Relaxed point defects in GaS (P63/mmc)

Each is one defect in a periodic cell, named by the atoms that it adds and removes. Nearby atoms may have rearranged, and its site needn't be the most stable one. Unless it was free, the lattice is the bulk crystal's, which may come from another functional.

One interstitial Zn atom (Ga64S64Zn, charge +2), relaxed in r2SCAN+rVV10:
129
Lattice="14.3239 0 0 7.162 12.4049 0 0 0 15.5072" pbc="T T T"
Zn 7.152 12.375 0.001
S 3.58 2.07 1.556
S 7.158 2.065 1.554
S 10.734 2.07 1.554
S 5.366 5.168 1.554
S 8.949 5.17 1.553
S 12.533 5.163 1.564
S 16.107 5.162 1.563
S 7.158 8.263 1.555
S 10.735 8.275 1.562
S 14.32 8.27 1.563
S 17.905 8.276 1.562
S 12.521 11.37 1.563
S 16.117 11.371 1.564
S 14.319 1.973 1.651
S 8.866 11.415 1.656
S 19.768 11.413 1.657
Ga 7.157 0.003 2.639
Ga 5.385 3.11 2.635
Ga 8.933 3.112 2.633
Ga 3.582 6.202 2.639
Ga 7.159 6.182 2.635
Ga 10.736 6.202 2.64
Ga 14.321 6.206 2.648
Ga 12.533 9.302 2.648
Ga 16.11 9.302 2.648
Ga 3.615 0.034 2.655
Ga 10.703 0.035 2.656
Ga 1.83 3.116 2.655
Ga 12.487 3.117 2.655
Ga 5.378 9.255 2.657
Ga 8.941 9.254 2.656
Ga 14.32 0.002 2.939
Ga 3.577 -0.001 5.104
Ga 7.158 0.003 5.077
Ga 10.741 0.002 5.105
Ga 1.786 3.096 5.105
Ga 5.373 3.103 5.076
Ga 8.94 3.105 5.074
Ga 12.529 3.099 5.104
Ga 3.581 6.2 5.077
Ga 7.159 6.194 5.076
Ga 10.736 6.2 5.079
Ga 14.321 6.204 5.086
Ga 5.372 9.305 5.106
Ga 8.949 9.302 5.104
Ga 12.532 9.302 5.087
Ga 16.111 9.302 5.087
Ga 14.32 0.001 5.327
S 7.157 2.069 6.148
S 5.368 5.166 6.147
S 8.945 5.166 6.15
S 3.582 2.068 6.156
S 10.731 2.071 6.155
S 14.318 2.114 6.235
S 12.524 5.169 6.152
S 16.114 5.167 6.15
S 7.159 8.262 6.157
S 10.739 8.263 6.153
S 14.32 8.269 6.157
S 17.903 8.265 6.151
S 8.987 11.346 6.231
S 19.651 11.349 6.233
S 12.533 11.373 6.151
S 16.107 11.374 6.151
S 1.835 1.057 9.272
S 12.498 1.059 9.275
S 7.166 4.136 9.348
S 7.168 10.292 9.274
S 17.903 10.337 9.349
S 5.378 1.032 9.354
S 8.953 1.032 9.354
S 3.582 4.14 9.355
S 10.748 4.141 9.353
S 14.327 4.143 9.351
S 5.371 7.237 9.355
S 8.962 7.235 9.355
S 12.54 7.239 9.356
S 16.117 7.238 9.358
S 10.755 10.334 9.351
S 14.329 10.336 9.357
Ga 0.004 0.001 10.18
Ga 3.583 -0.001 10.402
Ga 10.747 0 10.402
Ga 1.79 3.099 10.402
Ga 5.375 3.103 10.419
Ga 8.953 3.103 10.419
Ga 12.536 3.102 10.403
Ga 7.165 6.201 10.42
Ga 10.751 6.205 10.428
Ga 14.326 6.21 10.43
Ga 17.904 6.204 10.429
Ga 5.374 9.308 10.401
Ga 8.958 9.305 10.402
Ga 12.545 9.299 10.431
Ga 16.112 9.301 10.429
Ga 14.327 12.402 10.427
Ga 0.006 0.004 12.568
Ga 19.651 9.287 12.849
Ga 5.376 3.103 12.858
Ga 8.952 3.103 12.857
Ga 12.545 3.149 12.853
Ga 16.109 3.147 12.852
Ga 7.164 6.199 12.858
Ga 10.75 6.202 12.867
Ga 14.326 6.222 12.872
Ga 17.904 6.203 12.868
Ga 9.004 9.287 12.85
Ga 12.554 9.292 12.873
Ga 16.1 9.295 12.872
Ga 10.78 12.374 12.851
Ga 14.328 12.402 12.866
Ga 17.872 12.372 12.851
S 7.166 10.431 13.849
S 1.719 0.99 13.854
S 5.369 1.035 13.941
S 8.964 1.035 13.942
S 12.618 0.987 13.853
S 3.581 4.13 13.944
S 7.166 4.136 13.943
S 10.75 4.129 13.945
S 5.378 7.243 13.943
S 8.953 7.243 13.942
S 14.328 4.141 13.952
S 12.537 7.235 13.954
S 16.119 7.237 13.953
S 10.752 10.336 13.951
S 14.327 10.34 13.952
S 17.904 10.335 13.951

One interstitial Zn atom (Ga64S64Zn, charge +1, atomic moments summing to 0.6 μB), relaxed in r2SCAN+rVV10:
129
Lattice="14.3239 0 0 7.162 12.4049 0 0 0 15.5072" pbc="T T T"
Zn 7.152 12.377 0
S 3.57 2.061 1.598
S 7.157 2.066 1.589
S 10.746 2.063 1.598
S 5.366 5.169 1.589
S 8.95 5.169 1.589
S 12.531 5.158 1.595
S 16.108 5.156 1.598
S 7.159 8.279 1.599
S 10.732 8.276 1.597
S 14.321 8.27 1.6
S 17.911 8.276 1.599
S 12.521 11.374 1.599
S 16.12 11.375 1.597
S 14.319 2.017 1.709
S 8.908 11.395 1.712
S 19.733 11.397 1.711
Ga 3.616 0.021 2.714
Ga 7.16 0.001 2.667
Ga 10.704 0.023 2.712
Ga 1.824 3.119 2.712
Ga 5.371 3.103 2.663
Ga 8.945 3.104 2.663
Ga 12.495 3.121 2.711
Ga 7.159 6.199 2.663
Ga 10.74 6.202 2.667
Ga 14.321 6.2 2.674
Ga 17.902 6.202 2.667
Ga 5.371 9.264 2.712
Ga 8.951 9.262 2.712
Ga 12.53 9.305 2.675
Ga 16.115 9.306 2.675
Ga 14.323 0.002 2.925
Ga 3.591 0.008 5.149
Ga 7.158 0.001 5.11
Ga 10.72 0.012 5.147
Ga 1.799 3.108 5.147
Ga 5.367 3.103 5.107
Ga 8.945 3.104 5.107
Ga 12.511 3.114 5.146
Ga 7.157 6.204 5.106
Ga 10.738 6.204 5.11
Ga 14.32 6.204 5.115
Ga 17.901 6.204 5.109
Ga 5.369 9.293 5.146
Ga 8.951 9.29 5.147
Ga 12.531 9.304 5.116
Ga 16.112 9.305 5.115
Ga 14.317 0.004 5.319
S 3.588 2.076 6.211
S 7.155 2.07 6.175
S 10.723 2.078 6.21
S 14.315 2.115 6.248
S 5.367 5.169 6.175
S 8.944 5.17 6.174
S 12.526 5.184 6.194
S 16.112 5.18 6.192
S 7.157 8.258 6.207
S 10.748 8.262 6.195
S 14.321 8.27 6.183
S 17.893 8.263 6.192
S 8.983 11.351 6.248
S 12.54 11.367 6.194
S 16.097 11.367 6.194
S 19.649 11.352 6.248
S 5.389 1.038 9.312
S 8.946 1.039 9.312
S 1.837 1.054 9.258
S 12.503 1.055 9.258
S 3.593 4.142 9.314
S 7.165 4.135 9.323
S 10.738 4.143 9.312
S 14.328 4.147 9.3
S 5.374 7.225 9.314
S 8.96 7.222 9.311
S 12.542 7.236 9.332
S 16.119 7.237 9.331
S 7.171 10.291 9.26
S 10.763 10.328 9.296
S 14.331 10.335 9.331
S 17.898 10.33 9.294
Ga 7.169 12.403 10.189
Ga 7.166 -0.001 10.396
Ga 5.374 3.101 10.392
Ga 8.955 3.102 10.39
Ga 12.535 3.115 10.36
Ga 16.117 3.112 10.361
Ga 3.585 6.202 10.397
Ga 7.166 6.201 10.391
Ga 10.748 6.202 10.396
Ga 14.329 6.202 10.4
Ga 8.976 9.291 10.36
Ga 12.541 9.302 10.399
Ga 16.119 9.303 10.399
Ga 19.686 9.297 10.358
Ga 10.765 12.394 10.36
Ga 17.895 12.397 10.357
Ga 0.003 0.003 12.583
Ga 7.163 -0.001 12.839
Ga 5.371 3.099 12.832
Ga 8.956 3.101 12.831
Ga 12.535 3.142 12.795
Ga 16.115 3.139 12.796
Ga 3.583 6.203 12.84
Ga 7.165 6.205 12.832
Ga 10.746 6.203 12.84
Ga 14.327 6.206 12.844
Ga 8.995 9.281 12.794
Ga 12.541 9.301 12.844
Ga 16.114 9.302 12.843
Ga 19.659 9.284 12.793
Ga 10.779 12.384 12.795
Ga 17.871 12.384 12.792
S 1.752 1.007 13.801
S 12.578 1.009 13.797
S 7.167 10.386 13.791
S 5.365 1.03 13.909
S 8.965 1.031 13.906
S 3.575 4.129 13.908
S 7.165 4.135 13.906
S 10.754 4.129 13.91
S 14.326 4.126 13.908
S 5.377 7.248 13.908
S 8.955 7.246 13.911
S 12.536 7.236 13.918
S 16.12 7.236 13.918
S 10.74 10.342 13.908
S 14.328 10.34 13.917
S 17.916 10.344 13.908

One interstitial Cl atom (ClGa28S28, charge -1), relaxed in r2SCAN+rVV10:
57
Lattice="7.162 6.2024 0 -1.7905 9.3037 0 0 0 15.5072" pbc="T T T"
Cl 7.155 6.196 0
S 1.776 5.173 1.762
S 3.628 8.29 1.772
S 1.765 11.33 1.776
S 5.332 11.411 1.781
S 0.003 2.25 1.902
S 5.206 5.09 1.904
S 0.145 8.177 1.905
Ga 7.153 6.208 2.593
Ga 1.846 3.151 2.892
Ga -0.008 6.125 2.896
Ga 3.494 6.245 2.881
Ga 1.863 9.299 2.903
Ga 5.332 9.379 2.907
Ga 3.519 12.344 2.904
Ga 7.156 6.203 5.062
Ga 1.817 3.121 5.3
Ga -0.015 6.162 5.305
Ga 3.539 6.228 5.288
Ga 1.815 9.313 5.313
Ga 5.338 9.331 5.317
Ga 3.555 12.369 5.314
S 5.387 5.193 6.241
S 0.004 2.038 6.251
S -0.033 8.281 6.253
S 1.789 5.172 6.384
S 3.587 8.265 6.398
S 1.774 11.362 6.405
S 5.358 11.384 6.405
S 0.021 4.122 9.098
S 3.599 4.145 9.096
S 1.791 7.242 9.104
S 3.585 10.335 9.116
S 5.408 7.226 9.248
S 5.372 13.468 9.25
S -0.011 10.313 9.259
Ga 1.823 3.135 10.19
Ga 0.039 6.176 10.184
Ga 3.561 6.194 10.188
Ga 1.836 9.279 10.214
Ga 5.391 9.345 10.193
Ga 3.558 12.387 10.198
Ga -1.78 9.304 10.436
Ga 1.857 3.158 12.602
Ga 0.045 6.126 12.592
Ga 3.513 6.207 12.599
Ga 1.878 9.264 12.622
Ga 5.383 9.384 12.601
Ga 3.532 12.354 12.606
Ga -1.779 9.298 12.905
S 5.233 7.332 13.593
S 0.164 10.413 13.607
S 5.375 13.256 13.595
S 0.042 4.095 13.719
S 3.613 4.174 13.723
S 1.747 7.217 13.728
S 3.599 10.334 13.738

One interstitial Cl atom (ClGa28S28, charge +1), relaxed in r2SCAN+rVV10:
57
Lattice="7.162 6.2024 0 -1.7905 9.3037 0 0 0 15.5072" pbc="T T T"
S -0.001 2.247 1.298
S 5.238 5.098 1.305
S 0.156 8.199 1.262
Ga 0.004 0.013 1.566
S 3.597 8.296 1.63
S 1.787 11.384 1.636
S 5.384 11.399 1.638
S 1.804 5.192 1.666
Ga 1.728 9.292 2.641
Ga 1.74 3.078 2.653
Ga 3.648 6.21 2.653
Ga -0.004 6.301 2.652
Ga 5.419 9.29 2.651
Ga 3.59 12.473 2.65
Cl -1.624 9.271 3.874
Ga 1.739 3.079 5.095
Ga 3.643 6.212 5.098
Ga -0.005 6.302 5.101
Ga 1.727 9.294 5.097
Ga 5.417 9.29 5.096
Ga 3.586 12.471 5.094
S 1.802 5.192 6.086
S 3.594 8.299 6.116
S 1.785 11.383 6.109
S 5.381 11.399 6.109
Ga 0 0.014 6.175
S -0.003 2.247 6.447
S 5.236 5.096 6.44
S 0.155 8.204 6.482
S 5.425 7.26 9.347
S 0.051 10.352 9.341
S 3.632 10.363 9.32
S 5.417 13.467 9.347
S 3.612 4.139 9.355
S 0.044 4.177 9.357
S 1.863 7.253 9.354
Ga 1.826 3.116 10.417
Ga 0.063 6.242 10.416
Ga 3.645 6.207 10.417
Ga -1.734 9.33 10.418
Ga 1.862 9.327 10.41
Ga 5.418 9.339 10.412
Ga 3.628 12.419 10.412
Ga 1.826 3.117 12.839
Ga 0.064 6.243 12.84
Ga 3.646 6.206 12.838
Ga -1.734 9.33 12.837
Ga 1.863 9.326 12.845
Ga 5.418 9.338 12.845
Ga 3.628 12.419 12.843
S 3.613 4.14 13.901
S 0.044 4.178 13.899
S 1.864 7.253 13.901
S 5.426 7.259 13.909
S 0.051 10.352 13.913
S 3.632 10.364 13.935
S 5.416 13.467 13.908

One interstitial Cl atom (ClGa28S28, atomic moments summing to 0.6 μB), loosely relaxed in r2SCAN+rVV10:
57
Lattice="7.162 6.2024 0 -1.7905 9.3037 0 0 0 15.5072" pbc="T T T"
Ga -1.749 9.313 0.968
S 0.019 2.356 1.335
S 5.151 5.066 1.342
S 0.269 8.167 1.352
S 1.8 5.188 1.713
S 3.654 8.312 1.696
S 1.792 11.363 1.669
S 5.365 11.441 1.673
Ga 1.747 3.067 2.676
Ga 3.657 6.205 2.679
Ga 0.002 6.299 2.68
Ga 1.767 9.29 2.691
Ga 5.477 9.322 2.683
Ga 3.566 12.502 2.676
Cl -1.76 9.306 3.757
Ga 1.761 3.074 5.12
Ga 3.652 6.207 5.118
Ga 0.007 6.289 5.117
Ga 1.761 9.311 5.13
Ga 5.441 9.314 5.124
Ga 3.587 12.478 5.122
Ga -1.77 9.314 5.97
S 1.811 5.189 6.134
S 3.612 8.301 6.155
S 1.804 11.395 6.179
S 5.39 11.41 6.163
S 0.018 2.221 6.462
S 5.267 5.113 6.465
S 0.153 8.221 6.468
S 0.035 4.169 9.35
S 1.853 7.252 9.341
S 5.414 7.258 9.342
S 0.045 10.345 9.34
S 3.619 10.354 9.323
S 5.408 13.454 9.339
S 3.607 4.139 9.356
Ga 1.816 3.109 10.415
Ga 0.055 6.238 10.413
Ga 3.634 6.21 10.417
Ga -1.746 9.32 10.41
Ga 1.848 9.317 10.416
Ga 5.409 9.332 10.413
Ga 3.621 12.412 10.413
Ga 1.816 3.112 12.838
Ga 0.056 6.232 12.838
Ga 3.627 6.208 12.842
Ga -1.747 9.315 12.832
Ga 5.406 9.333 12.849
Ga 3.614 12.408 12.848
Ga 1.85 9.313 12.853
S 3.601 4.135 13.899
S 0.035 4.17 13.899
S 1.849 7.244 13.914
S 5.418 7.25 13.914
S 0.033 10.342 13.915
S 3.62 10.354 13.94
S 5.408 13.453 13.912

One interstitial Na atom (Ga64NaS64, charge +1), relaxed in r2SCAN+rVV10:
129
Lattice="14.3239 0 0 7.162 12.4049 0 0 0 15.5072" pbc="T T T"
Na 0 0 -0.001
S 3.561 2.064 1.619
S 7.151 2.066 1.59
S 10.742 2.065 1.619
S 5.357 5.173 1.591
S 8.944 5.173 1.592
S 12.525 5.159 1.618
S 16.1 5.158 1.616
S 7.153 8.284 1.619
S 10.725 8.282 1.617
S 14.315 8.272 1.615
S 17.904 8.281 1.615
S 12.512 11.376 1.615
S 16.117 11.377 1.615
S 14.313 2.048 1.788
S 8.925 11.384 1.793
S 19.705 11.384 1.786
Ga 3.621 0.033 2.747
Ga 7.153 0.005 2.675
Ga 10.69 0.033 2.744
Ga 1.829 3.128 2.745
Ga 5.371 3.11 2.666
Ga 8.934 3.11 2.667
Ga 12.475 3.13 2.748
Ga 7.152 6.197 2.667
Ga 10.732 6.207 2.677
Ga 14.315 6.205 2.691
Ga 17.895 6.206 2.675
Ga 5.366 9.253 2.745
Ga 8.942 9.253 2.747
Ga 12.525 9.308 2.691
Ga 16.108 9.308 2.69
Ga 14.314 0.004 2.959
Ga 7.154 0.003 5.114
Ga 5.366 3.107 5.106
Ga 8.938 3.107 5.106
Ga 7.152 6.201 5.107
Ga 10.734 6.206 5.115
Ga 14.314 6.206 5.128
Ga 17.894 6.206 5.115
Ga 12.526 9.306 5.128
Ga 16.107 9.307 5.127
Ga 3.595 0.012 5.178
Ga 10.716 0.013 5.175
Ga 1.801 3.115 5.177
Ga 12.507 3.116 5.179
Ga 5.365 9.284 5.177
Ga 8.948 9.283 5.178
Ga 14.314 0.003 5.346
S 3.595 2.082 6.228
S 7.151 2.072 6.175
S 10.709 2.083 6.227
S 5.363 5.17 6.176
S 8.939 5.169 6.176
S 12.518 5.191 6.212
S 16.109 5.189 6.21
S 7.154 8.244 6.228
S 10.749 8.258 6.213
S 14.316 8.272 6.192
S 17.882 8.259 6.21
S 12.545 11.367 6.213
S 16.087 11.369 6.209
S 14.314 2.117 6.27
S 8.984 11.349 6.267
S 19.645 11.349 6.269
S 1.841 1.057 9.237
S 12.502 1.057 9.238
S 7.173 10.289 9.236
S 5.399 1.036 9.296
S 8.942 1.038 9.293
S 3.604 4.147 9.295
S 7.171 4.133 9.313
S 10.737 4.147 9.292
S 14.333 4.161 9.277
S 5.378 7.216 9.295
S 8.969 7.215 9.293
S 12.547 7.236 9.329
S 16.123 7.236 9.329
S 10.777 10.323 9.279
S 14.335 10.333 9.33
S 17.892 10.323 9.278
Ga 7.172 12.403 10.159
Ga 12.539 3.123 10.328
Ga 16.122 3.122 10.328
Ga 8.98 9.289 10.327
Ga 19.685 9.29 10.329
Ga 10.77 12.393 10.331
Ga 17.891 12.394 10.327
Ga 5.38 3.098 10.378
Ga 8.96 3.099 10.377
Ga 3.592 6.2 10.391
Ga 7.172 6.2 10.377
Ga 10.752 6.199 10.39
Ga 14.334 6.205 10.399
Ga 12.548 9.299 10.4
Ga 16.121 9.298 10.399
Ga 14.333 12.403 10.391
Ga 7.172 12.4 12.547
Ga 5.379 3.097 12.815
Ga 8.961 3.097 12.814
Ga 12.544 3.153 12.759
Ga 16.12 3.153 12.76
Ga 3.592 6.2 12.83
Ga 7.171 6.201 12.814
Ga 10.754 6.199 12.829
Ga 14.334 6.209 12.839
Ga 9.011 9.275 12.758
Ga 12.552 9.296 12.84
Ga 16.117 9.296 12.84
Ga 19.658 9.278 12.76
Ga 10.797 12.373 12.762
Ga 14.333 12.4 12.83
Ga 17.865 12.372 12.758
S 1.781 1.022 13.72
S 12.561 1.021 13.713
S 7.174 10.357 13.718
S 5.37 1.028 13.89
S 8.974 1.029 13.89
S 3.582 4.125 13.89
S 7.171 4.134 13.889
S 10.761 4.124 13.888
S 14.333 4.122 13.886
S 5.387 7.248 13.889
S 8.961 7.246 13.888
S 12.542 7.232 13.914
S 16.129 7.232 13.915
S 10.744 10.341 13.887
S 14.335 10.339 13.916
S 17.926 10.342 13.887

One interstitial Ag atom (AgGa28S28, charge +1), relaxed in r2SCAN+rVV10:
57
Lattice="7.162 6.2024 0 -1.7905 9.3037 0 0 0 15.5072" pbc="T T T"
S 1.784 5.17 1.637
S 3.569 8.269 1.634
S 1.792 11.372 1.634
S 5.365 11.365 1.631
S 0.002 2.047 1.751
S 5.376 5.183 1.767
S -0.023 8.273 1.757
Ga 1.827 3.123 2.745
Ga -0.016 6.149 2.748
Ga 1.811 9.328 2.744
Ga 5.324 9.315 2.739
Ga 3.58 12.363 2.746
Ga 3.525 6.231 2.755
Ga 7.154 6.204 2.926
Ga 1.793 3.107 5.181
Ga -0.01 6.187 5.184
Ga 3.558 6.211 5.19
Ga 1.789 9.306 5.182
Ga 5.352 9.305 5.176
Ga 3.573 12.395 5.182
Ga 7.154 6.202 5.322
S 1.787 11.369 6.245
S 5.364 11.366 6.244
S -0.004 2.103 6.265
S 1.785 5.167 6.252
S 5.336 5.152 6.269
S 0.025 8.248 6.267
S 3.578 8.275 6.251
S 1.799 7.233 9.248
S 5.351 7.26 9.234
S 0.039 10.354 9.231
S 5.379 13.405 9.238
S 0.012 4.14 9.256
S 3.587 4.138 9.255
S 3.591 10.339 9.251
Ga -1.779 9.306 10.18
Ga 1.803 3.11 10.319
Ga 0.025 6.202 10.322
Ga 3.586 6.201 10.318
Ga 1.816 9.296 10.312
Ga 5.387 9.321 10.318
Ga 3.582 12.4 10.317
Ga -1.775 9.308 12.575
Ga 1.847 9.279 12.748
Ga 1.796 3.14 12.757
Ga 0.056 6.189 12.759
Ga 3.566 6.179 12.756
Ga 5.39 9.359 12.755
Ga 3.548 12.382 12.753
S 5.399 7.234 13.743
S -0.002 10.323 13.744
S 5.375 13.458 13.741
S 0.011 4.141 13.87
S 3.584 4.134 13.864
S 1.808 7.239 13.866
S 3.59 10.337 13.865
Ag 5.359 15.486 15.504

One interstitial Ag atom (AgGa28S28, charge -1), relaxed in r2SCAN+rVV10:
57
Lattice="7.162 6.2024 0 -1.7905 9.3037 0 0 0 15.5072" pbc="T T T"
S 1.781 11.557 1.364
S -0.072 8.277 1.472
S 3.618 8.267 1.458
S 0.005 2.135 1.61
S 1.747 5.212 1.61
S 5.345 5.238 1.579
S 5.308 11.418 1.579
Ga 1.779 9.42 2.33
Ga 7.143 6.238 2.621
Ga 5.318 9.35 2.634
Ga 1.822 3.135 2.667
Ga -0.022 6.26 2.694
Ga 3.49 6.272 2.718
Ga 3.524 12.469 2.657
Ga 1.802 7.837 4.456
Ag 1.757 10.296 4.62
Ga 1.81 3.148 5.147
Ga -0.205 6.099 5.128
Ga 5.275 9.23 5.074
Ga -1.692 9.308 5.055
Ga 3.734 6.041 5.155
Ga 3.534 12.43 5.163
S 0.003 2.082 6.104
S 1.729 5.218 6.13
S -0.002 8.187 6.127
S 5.569 5.168 6.241
S 3.582 8.128 6.151
S 5.23 11.25 6.232
S 1.776 11.747 6.499
S 0.009 4.199 9.334
S 1.794 7.3 9.337
S 5.382 7.303 9.334
S 0.001 10.398 9.337
S 3.588 10.395 9.344
S 5.38 13.493 9.348
S 3.586 4.222 9.374
Ga 0.007 0.06 10.408
Ga 1.798 3.163 10.409
Ga 0.016 6.264 10.411
Ga 3.593 6.292 10.42
Ga 1.797 9.368 10.404
Ga 5.389 9.366 10.408
Ga 3.591 12.464 10.413
Ga 0.008 0.056 12.845
Ga 1.799 3.165 12.846
Ga 0.011 6.264 12.848
Ga 1.8 9.367 12.84
Ga 5.391 9.362 12.847
Ga 3.588 12.465 12.846
Ga 3.597 6.284 12.851
S 0.008 4.199 13.923
S 3.584 4.212 13.902
S 1.793 7.302 13.919
S 5.389 7.3 13.925
S 0.004 10.398 13.911
S 3.589 10.393 13.91
S 5.373 13.495 13.914

One interstitial Ag atom (AgGa28S28, atomic moments summing to 0.4 μB), relaxed in r2SCAN+rVV10:
57
Lattice="7.162 6.2024 0 -1.7905 9.3037 0 0 0 15.5072" pbc="T T T"
S 1.776 5.17 1.635
S 3.578 8.263 1.634
S 1.791 11.369 1.634
S 5.367 11.37 1.63
S -0.002 2.057 1.746
S 5.38 5.174 1.766
S -0.023 8.279 1.758
Ga 1.826 3.118 2.741
Ga -0.013 6.154 2.746
Ga 1.827 9.314 2.747
Ga 5.317 9.321 2.744
Ga 3.522 6.214 2.753
Ga 3.573 12.344 2.755
Ga 7.148 6.208 2.917
Ga 1.794 3.102 5.174
Ga -0.014 6.183 5.179
Ga 3.556 6.209 5.181
Ga 1.801 9.302 5.176
Ga 5.339 9.31 5.177
Ga 3.567 12.386 5.181
Ga 7.148 6.201 5.312
S 1.785 5.165 6.245
S -0.007 2.106 6.259
S 5.333 5.153 6.269
S 0.024 8.252 6.258
S 3.576 8.268 6.263
S 1.781 11.364 6.251
S 5.362 11.372 6.256
S 0.015 4.133 9.243
S 1.801 7.24 9.236
S 5.353 7.256 9.243
S 0.042 10.354 9.231
S 5.382 13.401 9.242
S 3.593 4.142 9.25
S 3.591 10.342 9.256
Ga -1.772 9.305 10.191
Ga 1.809 3.12 10.321
Ga 0.038 6.196 10.32
Ga 3.575 6.206 10.322
Ga 1.819 9.299 10.32
Ga 5.39 9.325 10.322
Ga 3.581 12.405 10.325
Ga -1.77 9.301 12.586
Ga 1.803 3.159 12.748
Ga 1.849 9.295 12.749
Ga 0.064 6.184 12.753
Ga 3.55 6.193 12.751
Ga 5.389 9.353 12.755
Ga 3.547 12.388 12.759
S 5.398 7.228 13.744
S -0.006 10.331 13.745
S 5.379 13.446 13.749
S 0.01 4.137 13.871
S 3.585 4.139 13.866
S 1.8 7.244 13.866
S 3.598 10.336 13.866
Ag 5.36 15.487 15.505

One interstitial Ni atom (Ga28NiS28, charge +2, atomic moments summing to 1.8 μB), relaxed in r2SCAN+rVV10:
57
Lattice="7.162 6.2024 0 -1.7905 9.3037 0 0 0 15.5072" pbc="T T T"
S -0.003 1.957 1.543
S 1.782 5.164 1.483
S 3.541 8.271 1.47
S 5.374 11.342 1.464
S 1.805 11.394 1.467
S 5.459 5.23 1.552
S -0.101 8.322 1.554
Ga 1.816 3.102 2.571
Ga -0.027 6.164 2.57
Ga 3.545 6.23 2.572
Ga 1.781 9.349 2.566
Ga 5.323 9.28 2.561
Ga 3.609 12.379 2.566
Ga 7.15 6.205 2.867
Ga 1.768 3.09 5.023
Ga -0.013 6.221 5.02
Ga 3.587 6.195 5.023
Ga 1.764 9.297 5.02
Ga 5.378 9.295 5.015
Ga 3.572 12.422 5.019
Ga 7.152 6.206 5.269
S 1.783 5.17 6.055
S 3.578 8.275 6.057
S 1.787 11.371 6.062
S 5.365 11.37 6.058
S -0.007 2.119 6.168
S 5.325 5.143 6.168
S 0.036 8.246 6.167
S 5.34 7.261 9.333
S 0.049 10.363 9.333
S 5.383 13.386 9.333
S 0.011 4.136 9.442
S 3.588 4.134 9.438
S 1.798 7.231 9.444
S 3.592 10.337 9.446
Ga -1.778 9.3 10.233
Ga 1.802 3.084 10.482
Ga -0.001 6.211 10.486
Ga 3.613 6.208 10.48
Ga 1.789 9.312 10.477
Ga 5.389 9.286 10.481
Ga 3.608 12.417 10.479
Ga -1.774 9.303 12.635
Ga 1.767 3.126 12.935
Ga 0.052 6.227 12.94
Ga 3.595 6.158 12.933
Ga 1.829 9.276 12.929
Ga 5.403 9.341 12.931
Ga 3.559 12.404 12.93
S 5.476 7.184 13.948
S -0.083 10.277 13.95
S 3.571 4.112 14.032
S 0.001 4.164 14.036
S 1.835 7.235 14.03
S 3.593 10.341 14.017
S 5.378 13.55 13.958
Ni -1.79 9.301 15.504

One interstitial Ni atom (Ga28NiS28, charge +4), relaxed in r2SCAN+rVV10:
57
Lattice="7.162 6.2024 0 -1.7905 9.3037 0 0 0 15.5072" pbc="T T T"
S 1.797 5.148 1.441
S 3.546 8.254 1.429
S 5.392 11.331 1.415
S 1.824 11.377 1.397
S 0.011 1.893 1.481
S 5.521 5.237 1.481
S -0.103 8.32 1.499
Ga 1.837 3.073 2.491
Ga -0.007 6.171 2.495
Ga 3.588 6.201 2.487
Ga 1.781 9.337 2.497
Ga 5.352 9.259 2.474
Ga 3.618 12.375 2.487
Ga -1.774 9.281 2.86
Ga 5.407 9.277 4.949
Ga 1.779 3.061 4.96
Ga -0.001 6.235 4.961
Ga 3.623 6.176 4.966
Ga 1.765 9.297 4.964
Ga 3.582 12.433 4.958
Ga -1.786 9.297 5.255
S 1.799 5.157 5.934
S 3.594 8.266 5.946
S 1.806 11.367 5.99
S 5.378 11.36 5.952
S 0.01 2.122 6.118
S 5.334 5.128 6.131
S 0.06 8.236 6.123
S 5.316 7.272 9.378
S 0.041 10.379 9.369
S 5.365 13.384 9.384
S -0.003 4.145 9.549
S 3.568 4.14 9.511
S 1.783 7.24 9.554
S 3.576 10.349 9.568
Ga -0.001 0.008 10.245
Ga 1.794 3.073 10.543
Ga -0.031 6.229 10.548
Ga 3.612 6.209 10.537
Ga 1.751 9.329 10.535
Ga 5.375 9.272 10.542
Ga 3.595 12.445 10.542
Ga 7.15 6.228 12.639
Ga 1.756 3.131 13.015
Ga 0.021 6.247 13.024
Ga 3.593 6.168 13.003
Ga 1.791 9.304 13.014
Ga 5.382 9.335 13.007
Ga 3.54 12.433 13.011
S 5.477 7.184 14
S -0.143 10.266 14.018
S 5.365 13.616 14.019
S 3.552 4.128 14.103
S -0.017 4.177 14.086
S 1.826 7.251 14.071
S 3.579 10.358 14.062
Ni 0.001 0.002 15.503

One interstitial Ni atom (Ga28NiS28, charge +1, atomic moments summing to 0.8 μB), loosely relaxed in r2SCAN+rVV10:
57
Lattice="7.162 6.2024 0 -1.7905 9.3037 0 0 0 15.5072" pbc="T T T"
S -0.03 2.073 1.573
S 1.777 5.18 1.567
S 5.371 5.183 1.569
S -0.026 8.261 1.573
S 3.573 8.252 1.572
S 1.78 11.369 1.568
S 5.367 11.362 1.563
Ga 1.716 3.135 2.606
Ga 1.772 9.233 2.605
Ga 3.627 12.44 2.602
Ga -0.021 6.196 2.653
Ga 3.568 6.184 2.657
Ga 7.153 6.216 2.657
Ga 5.337 9.306 2.658
Ni 1.786 11.371 3.874
Ga 1.716 3.135 5.141
Ga -0.021 6.196 5.091
Ga 3.569 6.184 5.091
Ga 7.152 6.216 5.09
Ga 1.772 9.233 5.141
Ga 5.337 9.306 5.09
Ga 3.626 12.439 5.145
S -0.029 2.073 6.174
S 1.776 5.18 6.179
S 5.371 5.183 6.178
S -0.026 8.261 6.173
S 3.573 8.253 6.174
S 1.779 11.369 6.179
S 5.368 11.363 6.183
S 0.003 4.133 9.337
S 3.585 4.131 9.335
S 1.794 7.237 9.336
S 5.374 7.233 9.335
S 0.005 10.337 9.332
S 3.584 10.338 9.331
S 5.377 13.438 9.336
Ga 1.798 3.099 10.409
Ga 0.01 6.202 10.409
Ga 3.587 6.201 10.408
Ga -1.782 9.303 10.408
Ga 1.801 9.306 10.408
Ga 5.378 9.301 10.407
Ga 3.592 12.403 10.409
Ga 1.798 3.099 12.845
Ga 0.01 6.202 12.845
Ga 3.587 6.201 12.846
Ga -1.782 9.303 12.847
Ga 1.801 9.307 12.845
Ga 5.378 9.3 12.846
Ga 3.592 12.403 12.846
S 0.003 4.133 13.916
S 3.585 4.131 13.919
S 1.794 7.237 13.918
S 5.374 7.233 13.919
S 0.005 10.337 13.921
S 3.585 10.338 13.923
S 5.377 13.438 13.919
